Relaxed structures: R-3m BaTiF6(10-10) on P42/nmc HfO2(001)

1 cell of BaTiF6(10-10) on 4 of HfO2(001), with [1-210] along [100]; the film is strained by −0.7% and −3.0% in the plane and +2.1% along its normal. The learned potential PET-MAD placed the film on the substrate, for up to three pairs of terminations. DFT then relaxed up to 6 Å on each side of the interface, with the rest of the substrate held and the rest of the film rigid, and the same atoms of each slab alone.

The interface (9 Ba, 54 F, 28 Hf, 56 O and 9 Ti atoms), relaxed in r2SCAN+rVV10:
156
Lattice="7.1284 0 0 0 7.1284 0 0 0 51.84" pbc="T T F"
O 1.755 0.008 6.75
O 5.319 0.008 6.75
O 1.755 3.572 6.75
O 5.319 3.572 6.75
Hf 1.76 1.789 7.694
Hf 5.324 1.789 7.694
Hf 1.76 5.354 7.694
Hf 5.324 5.354 7.694
O 3.543 1.791 8.627
O 7.107 1.791 8.627
O 3.543 5.355 8.627
O 7.107 5.355 8.627
O 1.761 0.007 9.359
O 5.325 0.007 9.359
O 1.761 3.571 9.359
O 5.325 3.571 9.359
Hf 3.541 0.001 10.332
Hf 7.105 0.001 10.332
Hf 3.541 3.565 10.332
Hf 7.105 3.565 10.332
O 3.56 1.783 11.33
O 7.124 1.783 11.33
O 3.56 5.347 11.33
O 7.124 5.347 11.33
O 1.784 0 11.928
O 5.348 0 11.928
O 1.784 3.564 11.928
O 5.348 3.564 11.928
Hf 1.782 1.782 12.942
Hf 5.346 1.782 12.942
Hf 1.782 5.346 12.942
Hf 5.346 5.346 12.942
O 0 1.782 13.98
O 3.564 1.782 13.98
O 0 5.346 13.98
O 3.564 5.346 13.98
O 1.782 0 14.479
O 5.346 0 14.479
O 1.782 3.564 14.479
O 5.346 3.564 14.479
Hf 0 0 15.518
Hf 3.564 0 15.518
Hf 0 3.564 15.518
Hf 3.564 3.564 15.518
O 0 1.782 16.556
O 3.564 1.782 16.556
O 0 5.346 16.556
O 3.564 5.346 16.556
O 1.782 0 17.056
O 5.346 0 17.056
O 1.782 3.564 17.056
O 5.346 3.564 17.056
Hf 1.782 1.782 18.094
Hf 5.346 1.782 18.094
Hf 1.782 5.346 18.094
Hf 5.346 5.346 18.094
O 0.018 2.083 19.04
O 3.575 5.646 19.031
O 3.542 1.793 19.155
O 7.107 5.36 19.16
O 1.678 0.096 19.625
O 5.267 3.651 19.609
O 5.462 0.221 19.827
O 1.884 3.766 19.757
Hf 3.501 0.015 20.569
Hf 7.088 3.584 20.593
Hf 3.608 3.548 20.803
Hf 0.068 7.098 20.881
O 4.059 5.441 21.523
O 0.413 1.867 21.633
O 3.742 1.7 21.76
O 0.159 5.265 21.805
O 5.473 3.489 22.174
O 1.978 7.028 22.208
O 2.267 3.636 22.529
O 5.889 0.074 22.745
Hf 5.37 5.287 23.226
Hf 1.965 1.7 23.278
Hf 5.289 1.879 23.361
Hf 1.872 5.373 23.508
O 3.71 5.684 24.137
O 3.641 1.649 24.345
O 0.079 2.144 24.32
O 7.096 5.142 24.51
F 1.579 0.072 24.651
F 5.256 3.659 24.719
F 1.878 3.875 25.104
Ti 0 3.52 25.647
Ba 7.002 0.072 26.528
F 5.817 2.416 26.652
F 1.139 2.411 26.808
F 3.591 4.767 26.956
F 6.983 4.67 27.145
F 2.212 7.032 27.626
F 4.699 7.092 27.651
Ba 3.477 2.356 28.148
Ti 3.469 5.873 28.404
F 2.138 4.753 29.084
F 7.073 6.947 29.138
F 4.768 4.76 29.173
F 5.776 2.12 29.693
F 1.189 2.162 29.744
F 3.482 6.965 29.906
Ti 7.048 1.058 30.557
Ba 7.023 4.596 30.555
F 3.53 2.313 31.217
F 1.236 0.01 31.324
F 5.822 7.006 31.318
F 2.157 4.489 31.933
F 4.701 4.62 31.937
F 6.994 2.183 32.038
Ti 3.479 3.437 32.71
Ba 3.479 7 32.712
F 7.094 4.69 33.382
F 2.257 2.253 33.484
F 4.8 2.386 33.489
F 5.721 6.865 34.099
F 1.136 6.996 34.102
F 3.429 4.559 34.204
Ba 7.043 2.247 34.877
Ti 7.044 5.813 34.875
F 3.53 7.066 35.547
F 5.822 4.629 35.649
F 1.236 4.762 35.655
F 2.157 2.113 36.264
F 4.701 2.244 36.268
F 6.994 6.935 36.369
Ti 3.479 1.061 37.041
Ba 3.479 4.623 37.042
F 7.094 2.313 37.713
F 4.8 0.01 37.82
F 2.257 7.006 37.814
F 5.721 4.489 38.429
F 1.136 4.62 38.433
F 3.429 2.183 38.535
Ti 7.041 3.432 39.193
Ba 7.058 7.008 39.262
F 1.188 2.334 39.994
F 5.771 2.297 39.964
F 3.45 4.595 39.974
F 4.763 6.834 40.574
F 2.196 6.862 40.598
F 7.022 4.564 40.688
Ba 3.484 2.192 41.384
Ti 3.478 5.792 41.424
F 7.037 7.066 42.116
F 4.732 4.655 42.248
F 2.219 4.665 42.258
F 3.493 6.99 42.788
F 1.238 2.117 42.885
F 5.714 2.109 42.886
Ba 7.039 4.565 43.419
Ti 7.044 0.974 43.713
F 1.168 6.948 44.382
F 5.806 6.941 44.399
F 7.034 2.265 45.036

The strained slab of R-3m BaTiF6(10-10) alone (9 Ba, 54 F and 9 Ti atoms), relaxed in r2SCAN+rVV10:
72
Lattice="7.1284 0 0 0 7.1284 0 0 0 33.6" pbc="T T F"
F 7.054 2.253 6.664
F 1.166 4.697 7.341
F 5.8 4.704 7.316
Ti 7.036 3.534 7.997
Ba 7.055 7.071 8.266
F 1.224 2.391 8.834
F 5.705 2.392 8.804
F 3.481 4.621 8.899
F 2.242 6.983 9.424
F 4.76 6.957 9.442
F 7.024 4.567 9.593
Ba 3.474 2.302 10.323
Ti 3.485 5.831 10.257
F 7.083 7.07 10.989
F 2.18 4.804 11.095
F 4.749 4.756 11.104
F 1.193 2.218 11.728
F 5.774 2.172 11.687
F 3.505 7.026 11.713
Ba 7.029 4.627 12.438
Ti 7.052 1.074 12.486
F 3.535 2.322 13.143
F 5.827 7.014 13.245
F 1.241 0.018 13.251
F 2.163 4.497 13.86
F 4.706 4.628 13.864
F 6.999 2.191 13.965
Ti 3.485 3.445 14.636
Ba 3.484 7.008 14.638
F 7.099 4.698 15.309
F 2.263 2.262 15.41
F 4.805 2.394 15.416
F 5.727 6.873 16.025
F 1.141 7.005 16.029
F 3.435 4.567 16.131
Ba 7.049 2.256 16.804
Ti 7.049 5.821 16.802
F 3.535 7.074 17.474
F 5.827 4.638 17.576
F 1.241 4.77 17.581
F 2.163 2.121 18.191
F 4.706 2.252 18.194
F 6.999 6.943 18.296
Ti 3.485 1.069 18.967
Ba 3.484 4.632 18.969
F 7.099 2.322 19.64
F 4.805 0.018 19.747
F 2.263 7.014 19.741
F 5.727 4.497 20.356
F 1.141 4.628 20.36
F 3.435 2.191 20.461
Ti 7.046 3.44 21.119
Ba 7.063 7.017 21.189
F 1.193 2.343 21.921
F 5.777 2.305 21.891
F 3.456 4.604 21.9
F 4.769 6.843 22.501
F 2.202 6.87 22.524
F 7.028 4.572 22.614
Ba 3.489 2.2 23.311
Ti 3.484 5.801 23.351
F 7.042 7.074 24.042
F 2.224 4.673 24.185
F 4.738 4.663 24.175
F 3.498 6.999 24.714
F 1.243 2.125 24.812
F 5.719 2.118 24.812
Ba 7.045 4.573 25.345
Ti 7.049 0.982 25.64
F 5.811 6.95 26.326
F 1.173 6.957 26.309
F 7.039 2.274 26.963
